Relaxed structures from a DFT study of interstitial H in amorphous Ga-Zn oxide (Ga:Zn = 1:2)

They can include metastable forms and reference structures, such as a clean host or a free molecule. Learned potentials proposed many of the starting structures, and made any amorphous part.

A periodic cell (Ga24HO84Zn48, charge -1), relaxed in r2SCAN:
157
Lattice="12.5613 0 0 0 12.5613 0 0 0 12.5613" pbc="T T T"
O 4.766 2.712 0.101
Zn 0.453 3.998 0.063
Ga 6.953 10.966 0.241
O 5.434 11.978 0.283
Zn 6.476 3.606 0.518
O 6.491 9.21 0.521
O 2.326 12.085 0.457
O 2.933 9.328 0.626
O 7.603 1.78 0.651
O 11.389 10.828 0.697
Ga 8.934 6.352 0.937
O 0.642 7.654 0.922
O 10.492 7.288 0.972
O 9.142 4.5 1.26
Zn 4.693 8.975 1.271
O 8.33 11.584 1.263
Zn 3.343 2.663 1.441
Zn 0.778 11.589 1.598
Zn 4.011 12.006 1.571
Zn 10.827 3.672 1.675
O 12.392 4.923 1.753
Ga 11.977 6.744 1.939
Ga 10.038 11.345 1.864
O 4.654 7.253 2.035
Zn 1.764 8.76 2.083
Ga 8.006 0.85 2.217
O 6.445 4.523 2.171
Zn 6.262 6.456 2.227
O 9.966 0.605 2.381
O 0.455 0.759 2.506
O 8.098 6.865 2.485
O 3.755 1.063 2.678
O 4.42 10.435 2.691
Ga 8.132 4.225 2.824
O 2.218 3.063 3.011
O 1.116 10.401 3.047
O 6.61 12.548 3.094
Ga 11.425 1.151 3.39
O 7.976 2.44 3.371
Zn 0.51 4.032 3.391
O 10.369 10.395 3.388
O 11.357 2.993 3.486
Ga 1.991 1.178 3.577
Zn 3.869 7.164 3.749
O 11.945 7.179 3.696
O 2.084 7.792 3.72
Ga 5.904 10.948 3.706
Zn 5.117 0.9 4.064
O 9.135 4.878 4.227
O 7.072 9.642 4.152
Zn 2.957 10.676 4.164
Zn 12.142 10.921 4.181
H 2.286 12.232 4.208
Zn 8.72 6.767 4.338
Zn 3.041 4.111 4.422
O 4.395 5.427 4.481
Zn 8.902 10.232 4.621
O 1.305 5.01 4.811
Ga 0.953 6.811 4.83
O 11.46 0.164 4.943
O 4.756 11.65 4.985
Zn 10.351 3.649 5.09
O 6.875 6.756 5.1
Zn 11.296 8.4 5.117
O 4.58 8.471 5.148
Ga 7.576 2.57 5.197
O 1.389 1.642 5.298
O 9.365 8.384 5.399
Ga 6.374 8.485 5.386
O 6.055 1.638 5.508
Ga 5.72 5.465 5.699
O 12.251 9.93 5.814
O 9.207 2.245 5.915
O 8.454 11.552 5.924
Zn 9.749 0.349 6.065
O 6.867 4.095 6.136
O 2.699 10.258 6.234
O 3.474 3.508 6.303
O 12.114 6.986 6.255
O 2.19 7.158 6.383
Ga 3.401 8.525 6.538
Zn 0.005 0.761 6.588
Ga 2.481 2.004 6.728
O 11.226 4.115 6.781
Zn 4.239 11.61 6.823
Zn 5.181 2.553 6.891
Zn 2.907 5.364 6.883
Ga 0.98 10.335 7.032
O 7.01 8.72 7.131
Ga 10.946 5.886 7.175
O 9.136 6.296 7.162
Ga 8.77 8.125 7.169
O 3.816 0.9 7.381
O 4.86 5.826 7.383
Zn 7.297 11.344 7.392
O 10.855 0.959 7.621
Zn 7.935 4.854 7.619
O 0.813 11.967 7.805
O 1.125 2.097 7.936
Zn 0.742 7.136 7.939
Zn 10.166 2.755 8.014
Zn 0.299 3.81 8.091
O 4.157 8.519 8.186
O 1.549 5.266 8.27
O 5.593 11.507 8.27
O 1.054 9.054 8.395
Zn 5.882 7.69 8.518
O 5.473 3.084 8.682
O 8.572 3.481 8.731
O 9.457 8.761 8.727
O 11.589 6.407 8.822
O 8.64 11.581 8.813
Ga 5.141 4.853 8.973
Zn 10.463 12.418 9.061
Zn 1.456 0.616 9.214
Zn 4.679 0.701 9.218
O 6.793 5.768 9.253
O 11.536 3.351 9.444
Zn 2.875 8.929 9.563
Zn 7.143 2.688 9.658
Zn 12.435 9.627 9.804
Zn 10.277 7.478 9.948
Zn 5.614 10.389 9.939
Ga 9.034 10.131 9.983
Zn 2.162 5.593 10.093
O 6.376 8.582 10.137
O 10.852 10.855 10.128
Zn 7.983 0.158 10.326
O 6.289 1.08 10.324
O 3.083 1.232 10.278
O 3.87 4.751 10.276
Zn 11.361 5.026 10.324
O 3.735 10.454 10.44
O 2.117 7.482 10.56
O 9.594 1.157 10.703
Ga 7.923 5.391 10.728
Zn 11.421 2.003 10.79
O 9.672 5.833 10.783
O 0.241 0.677 10.854
O 11.774 8.223 11.029
O 7.398 10.967 10.991
Zn 3.58 3.019 11.064
O 0.951 10.457 11.181
O 0.493 5.449 11.321
O 7.504 3.731 11.386
O 9.075 8.917 11.451
Zn 12.003 11.629 11.569
Ga 0.7 7.322 11.689
Ga 7.291 8.318 11.681
Zn 1.864 1.048 11.91
Ga 2.619 10.543 11.885
Zn 9.088 2.557 12.094
Zn 5.883 1.15 12.239
O 7.528 6.544 12.225
O 11.111 3.019 12.44
O 2.022 2.898 12.484
Zn 10.775 8.973 12.551

A periodic cell (Ga24HO84Zn48, charge -1), relaxed in HSE06:
157
Lattice="12.5613 0 0 0 12.5613 0 0 0 12.5613" pbc="T T T"
O 4.773 2.711 0.103
Zn 0.462 4.006 0.066
Ga 6.957 10.966 0.252
O 5.445 11.983 0.296
O 2.328 12.085 0.45
Zn 6.484 3.597 0.512
O 6.492 9.214 0.52
O 2.932 9.339 0.637
O 7.611 1.777 0.652
O 11.374 10.835 0.692
O 0.633 7.649 0.92
Ga 8.926 6.369 0.962
O 10.485 7.293 0.989
O 9.145 4.523 1.279
Zn 4.692 8.97 1.273
O 8.333 11.588 1.266
Zn 3.347 2.665 1.443
Zn 0.792 11.595 1.606
Zn 4.011 12.005 1.571
Zn 10.827 3.69 1.672
O 12.393 4.93 1.75
Ga 11.975 6.748 1.942
Ga 10.038 11.352 1.866
O 4.648 7.251 2.033
Zn 1.756 8.754 2.084
Ga 8.007 0.848 2.218
O 6.454 4.519 2.161
Zn 6.25 6.438 2.211
O 9.965 0.608 2.384
O 0.456 0.763 2.508
O 8.077 6.887 2.489
O 3.751 1.064 2.681
O 4.427 10.439 2.696
Ga 8.13 4.218 2.825
O 2.225 3.065 3.011
O 1.11 10.399 3.043
O 6.62 12.538 3.097
Ga 11.426 1.155 3.384
O 7.964 2.44 3.368
Zn 0.515 4.028 3.38
O 10.361 10.41 3.39
O 11.359 2.994 3.48
Ga 1.993 1.183 3.569
Zn 3.869 7.157 3.75
O 11.949 7.181 3.694
O 2.082 7.775 3.714
Ga 5.905 10.946 3.71
Zn 5.128 0.887 4.061
O 9.123 4.876 4.224
O 7.064 9.645 4.172
Zn 2.966 10.677 4.168
Zn 12.138 10.919 4.184
H 2.277 12.227 4.199
Zn 8.698 6.765 4.338
Zn 3.034 4.12 4.428
O 4.404 5.419 4.478
Zn 8.898 10.228 4.631
O 1.299 5.009 4.801
Ga 0.953 6.805 4.823
O 11.466 0.172 4.933
O 4.766 11.648 4.989
Zn 10.345 3.648 5.082
O 6.868 6.756 5.12
Zn 11.296 8.394 5.125
Ga 7.571 2.576 5.196
O 4.58 8.46 5.158
O 1.408 1.627 5.292
O 9.365 8.38 5.407
Ga 6.368 8.482 5.394
O 6.048 1.66 5.499
Ga 5.715 5.464 5.704
O 12.26 9.925 5.814
O 9.203 2.244 5.894
O 8.459 11.556 5.932
Zn 9.755 0.356 6.052
O 6.864 4.099 6.133
O 12.113 6.975 6.247
O 2.704 10.25 6.238
O 3.461 3.511 6.303
O 2.188 7.155 6.375
Ga 3.397 8.519 6.539
Zn 0.008 0.754 6.584
Ga 2.482 2.002 6.722
O 11.224 4.121 6.776
Zn 4.237 11.622 6.824
Zn 5.171 2.571 6.883
Zn 2.909 5.369 6.898
Ga 0.986 10.332 7.03
O 7.01 8.707 7.133
Ga 10.944 5.886 7.173
O 9.14 6.294 7.167
Ga 8.767 8.117 7.168
O 3.819 0.913 7.378
O 4.86 5.808 7.389
Zn 7.301 11.353 7.399
O 10.854 0.951 7.617
Zn 7.938 4.849 7.622
O 0.835 11.966 7.789
O 1.124 2.1 7.919
Zn 0.738 7.137 7.922
Zn 10.18 2.754 8.009
Zn 0.301 3.813 8.085
O 4.146 8.495 8.184
O 1.55 5.272 8.279
O 5.591 11.509 8.272
O 1.055 9.054 8.39
Zn 5.882 7.7 8.526
O 5.476 3.084 8.68
O 8.571 3.458 8.705
O 9.45 8.757 8.722
O 11.592 6.409 8.811
O 8.632 11.57 8.827
Ga 5.145 4.848 8.98
Zn 10.439 12.424 9.064
Zn 1.447 0.628 9.206
Zn 4.683 0.724 9.213
O 6.789 5.757 9.267
O 11.544 3.353 9.443
Zn 2.879 8.922 9.566
Zn 7.144 2.702 9.66
Zn 12.445 9.619 9.813
Zn 10.281 7.477 9.938
Zn 5.611 10.393 9.948
Ga 9.045 10.123 9.979
Zn 2.171 5.607 10.097
O 6.37 8.583 10.148
O 10.855 10.848 10.113
Zn 7.978 0.143 10.339
O 6.3 1.085 10.323
O 3.081 1.243 10.272
O 3.871 4.749 10.275
Zn 11.365 5.033 10.312
O 3.732 10.441 10.455
O 2.116 7.487 10.579
O 9.601 1.145 10.694
Ga 7.923 5.401 10.739
O 9.667 5.831 10.748
O 0.236 0.677 10.849
Zn 11.424 2.011 10.794
O 11.774 8.214 11.03
O 7.399 10.959 11.006
Zn 3.577 3.025 11.079
O 0.949 10.457 11.187
O 0.494 5.449 11.322
O 7.521 3.737 11.387
O 9.073 8.922 11.447
Zn 11.993 11.623 11.556
Ga 0.696 7.315 11.693
Ga 7.294 8.33 11.681
Zn 1.864 1.044 11.894
Ga 2.613 10.537 11.89
Zn 9.092 2.54 12.086
Zn 5.886 1.148 12.236
O 7.544 6.558 12.227
O 11.106 3.016 12.446
O 2.024 2.891 12.49
Zn 10.773 8.969 12.549

A periodic cell (Ga24HO84Zn48, charge -1), relaxed in r2SCAN:
157
Lattice="12.5613 0 0 0 12.5613 0 0 0 12.5613" pbc="T T T"
Zn 0.45 4.033 0.024
O 4.78 2.751 0.141
Ga 6.928 10.951 0.31
O 2.177 12.085 0.348
O 5.403 11.951 0.427
Zn 6.48 3.66 0.587
O 6.474 9.185 0.555
O 11.35 10.853 0.704
O 7.592 1.811 0.768
O 3.069 9.591 0.775
O 10.531 7.261 0.917
O 0.712 7.673 0.859
Ga 8.942 6.357 1.011
Zn 3.308 2.648 1.41
O 9.164 4.507 1.374
O 8.255 11.568 1.433
Zn 4.757 8.952 1.454
Zn 0.674 11.617 1.524
Zn 3.823 11.716 1.55
Zn 10.899 3.748 1.709
O 12.475 4.985 1.757
Ga 12.018 6.793 1.893
Ga 10.016 11.353 1.91
Zn 1.715 8.852 1.986
O 6.511 4.596 2.247
O 4.68 7.224 2.172
Ga 7.997 0.863 2.309
O 9.942 0.625 2.436
O 0.394 0.758 2.492
O 3.498 0.826 2.488
Zn 6.353 6.536 2.478
O 8.176 7.075 2.491
Ga 8.145 4.155 2.939
O 4.364 10.447 3
O 2.283 3.092 3.061
O 1.169 10.547 3.054
O 6.468 0.174 3.158
Ga 11.405 1.223 3.408
Ga 1.955 1.256 3.415
Zn 0.708 4.176 3.392
O 10.386 10.428 3.446
Zn 5.166 1.568 3.51
O 11.475 3.06 3.499
O 7.929 2.403 3.556
O 12.022 7.386 3.608
O 2.14 8.051 3.749
Zn 3.795 7.03 3.821
Ga 5.857 11.134 3.845
Zn 4.01 3.5 4.232
O 9.188 4.93 4.24
O 7.013 9.746 4.159
Zn 2.809 9.973 4.177
Zn 12.171 11.027 4.186
Zn 8.738 6.793 4.336
Zn 8.857 10.274 4.648
O 1.273 5.197 4.847
O 4.174 5.377 4.761
O 6.744 6.708 4.817
Ga 0.904 6.986 4.825
O 11.495 0.234 4.96
Zn 10.432 3.715 5.072
Zn 11.225 8.514 5.061
O 1.736 0.904 5.18
O 4.544 8.439 5.161
Ga 6.357 8.465 5.296
Ga 7.62 2.437 5.433
O 9.312 8.407 5.394
O 5.208 11.821 5.432
H 5.756 0.072 5.678
Ga 5.717 5.477 5.759
O 12.344 9.947 5.752
O 9.367 2.307 5.933
O 8.504 11.605 5.943
Zn 9.797 0.377 6.09
O 6.825 4.042 6.143
O 3.53 3.299 6.24
O 12.029 7.092 6.207
O 2.751 10.228 6.223
Zn 2.643 5.157 6.343
O 6.606 1.218 6.354
O 2.139 7.237 6.359
Zn -0.001 0.63 6.625
Ga 2.554 1.781 6.567
Ga 3.455 8.453 6.623
O 11.277 4.162 6.774
Zn 5.199 2.379 6.985
Ga 1.016 10.301 7.035
Zn 4.135 11.471 7.042
Ga 10.935 5.924 7.134
O 9.108 6.27 7.137
O 6.945 8.491 7.052
Ga 8.729 8.105 7.167
O 4.994 5.947 7.435
Zn 7.246 11.909 7.369
O 3.783 0.789 7.503
O 10.873 0.918 7.676
O 1.094 2.027 7.658
Zn 7.919 4.817 7.683
Zn 0.757 7.097 7.878
O 0.855 11.902 7.86
Zn 10.196 2.753 7.969
Zn 0.345 3.766 8.001
O 1.606 5.216 8.096
O 4.194 8.623 8.243
O 1.045 9.027 8.392
O 5.591 11.561 8.402
Zn 5.879 7.613 8.517
O 5.448 3.084 8.748
O 8.573 3.392 8.724
O 9.41 8.773 8.711
O 11.61 6.426 8.776
O 8.575 11.66 8.862
Ga 5.117 4.859 8.953
Zn 1.488 0.691 9.144
Zn 10.4 12.454 9.142
Zn 4.686 0.654 9.332
O 6.822 5.693 9.312
O 11.613 3.306 9.404
Zn 2.841 8.93 9.572
Zn 7.119 2.698 9.713
Zn 12.378 9.6 9.762
Zn 2.152 5.588 9.938
Zn 10.239 7.465 9.905
Zn 5.62 10.335 9.929
Ga 8.972 10.146 9.963
O 6.384 8.547 10.141
O 10.817 10.828 10.125
Zn 11.377 5.006 10.228
O 3.053 1.296 10.274
O 3.857 4.793 10.274
Zn 7.949 0.178 10.427
O 3.709 10.463 10.436
O 6.268 1.11 10.463
O 2.129 7.454 10.532
O 9.692 5.793 10.694
O 0.223 0.657 10.781
O 9.604 1.127 10.822
Zn 11.409 2.016 10.807
Ga 7.945 5.368 10.775
O 11.732 8.186 10.993
Zn 3.613 3.062 11.066
O 7.391 10.97 11.071
O 0.494 5.441 11.247
O 0.887 10.287 11.245
O 9.05 8.918 11.434
O 7.544 3.715 11.464
Zn 12.015 11.602 11.522
Ga 0.677 7.304 11.613
Ga 7.281 8.298 11.704
Ga 2.575 10.555 11.845
Zn 1.819 1.095 11.866
Zn 9.093 2.553 12.175
O 7.583 6.534 12.253
Zn 5.849 1.132 12.379
O 2.013 2.923 12.476
O 11.133 3.04 12.473
Zn 10.739 8.972 12.498

A periodic cell (Ga24HO84Zn48, charge -1), relaxed in HSE06:
157
Lattice="12.5613 0 0 0 12.5613 0 0 0 12.5613" pbc="T T T"
Zn 0.458 4.036 0.029
O 4.786 2.746 0.142
Ga 6.933 10.948 0.316
O 2.176 12.082 0.344
O 5.414 11.95 0.433
Zn 6.485 3.648 0.584
O 6.476 9.186 0.551
O 11.345 10.867 0.703
O 7.599 1.806 0.77
O 3.066 9.593 0.781
O 10.524 7.271 0.94
O 0.707 7.664 0.858
Ga 8.939 6.367 1.027
Zn 3.307 2.645 1.409
O 9.168 4.525 1.391
Zn 4.755 8.945 1.442
O 8.263 11.573 1.425
Zn 0.679 11.625 1.53
Zn 3.829 11.721 1.549
Zn 10.898 3.758 1.705
O 12.471 4.99 1.757
Ga 12.017 6.795 1.897
Ga 10.018 11.363 1.909
Zn 1.714 8.842 1.986
O 6.518 4.59 2.239
O 4.674 7.222 2.169
Ga 7.998 0.863 2.311
O 9.941 0.628 2.442
O 0.396 0.761 2.501
O 3.49 0.831 2.483
Zn 6.343 6.519 2.46
O 8.159 7.08 2.494
Ga 8.144 4.154 2.941
O 4.367 10.455 3.003
O 2.28 3.094 3.058
O 1.162 10.544 3.051
O 6.478 0.163 3.157
Ga 11.406 1.225 3.406
Ga 1.957 1.264 3.415
Zn 0.706 4.174 3.389
O 10.379 10.441 3.443
Zn 5.172 1.56 3.514
O 11.472 3.057 3.496
O 7.919 2.407 3.555
O 12.033 7.39 3.608
O 2.144 8.053 3.749
Zn 3.803 7.039 3.826
Ga 5.858 11.133 3.849
Zn 4 3.511 4.237
O 9.178 4.93 4.241
O 7.007 9.747 4.173
Zn 2.801 9.979 4.17
Zn 12.162 11.02 4.19
Zn 8.715 6.791 4.337
Zn 8.854 10.269 4.655
O 1.274 5.204 4.837
O 4.179 5.386 4.773
O 6.736 6.713 4.832
Ga 0.909 6.988 4.82
O 11.502 0.239 4.954
Zn 10.423 3.712 5.068
Zn 11.228 8.503 5.074
O 1.746 0.917 5.175
O 4.546 8.441 5.17
Ga 6.354 8.466 5.304
Ga 7.617 2.444 5.433
O 9.315 8.402 5.4
O 5.226 11.824 5.436
H 5.764 0.078 5.676
Ga 5.716 5.48 5.771
O 12.345 9.944 5.755
O 9.362 2.302 5.917
O 8.513 11.601 5.952
Zn 9.803 0.379 6.079
O 6.825 4.046 6.141
O 3.522 3.306 6.244
O 12.028 7.077 6.2
O 2.749 10.229 6.22
O 6.6 1.225 6.339
Zn 2.631 5.16 6.339
O 2.136 7.244 6.35
Zn -0.001 0.631 6.628
Ga 2.554 1.787 6.564
Ga 3.446 8.46 6.617
O 11.271 4.166 6.77
Zn 5.198 2.388 6.979
Ga 1.018 10.301 7.033
Zn 4.136 11.487 7.033
Ga 10.932 5.922 7.135
O 9.11 6.271 7.144
O 6.951 8.489 7.051
Ga 8.729 8.101 7.166
Zn 7.244 11.898 7.367
O 3.785 0.801 7.497
O 5.019 5.944 7.452
O 10.87 0.911 7.673
O 1.097 2.033 7.65
Zn 7.918 4.817 7.693
O 0.87 11.903 7.846
Zn 0.75 7.101 7.864
Zn 10.202 2.75 7.963
Zn 0.342 3.769 7.996
O 1.601 5.223 8.098
O 4.181 8.614 8.234
O 1.044 9.03 8.387
O 5.583 11.562 8.406
Zn 5.872 7.622 8.512
O 5.452 3.085 8.745
O 8.572 3.375 8.705
O 9.406 8.766 8.708
O 11.608 6.426 8.768
O 8.566 11.645 8.87
Ga 5.127 4.855 8.965
Zn 1.482 0.7 9.138
Zn 10.379 12.452 9.139
Zn 4.692 0.669 9.326
O 6.827 5.674 9.333
O 11.614 3.31 9.403
Zn 2.842 8.923 9.574
Zn 7.121 2.712 9.716
Zn 12.388 9.591 9.771
Zn 2.16 5.595 9.937
Zn 10.242 7.462 9.902
Zn 5.612 10.334 9.936
Ga 8.982 10.138 9.957
O 6.375 8.541 10.146
O 10.819 10.82 10.112
Zn 11.382 5.011 10.222
O 3.054 1.3 10.269
O 3.858 4.786 10.271
Zn 7.947 0.157 10.433
O 6.283 1.113 10.461
O 2.125 7.452 10.541
O 3.703 10.445 10.454
O 9.691 5.791 10.681
O 0.22 0.659 10.778
O 9.608 1.117 10.811
Zn 11.41 2.022 10.808
Ga 7.951 5.372 10.79
O 11.736 8.177 10.998
Zn 3.61 3.064 11.079
O 7.391 10.956 11.081
O 0.885 10.289 11.25
O 0.495 5.437 11.25
O 9.048 8.92 11.428
O 7.562 3.717 11.469
Zn 12.007 11.599 11.509
Ga 0.676 7.294 11.617
Ga 7.282 8.306 11.699
Zn 1.821 1.089 11.852
Ga 2.568 10.549 11.853
Zn 9.096 2.532 12.166
O 7.597 6.546 12.255
Zn 5.853 1.129 12.372
O 2.014 2.916 12.478
O 11.134 3.035 12.478
Zn 10.736 8.967 12.495
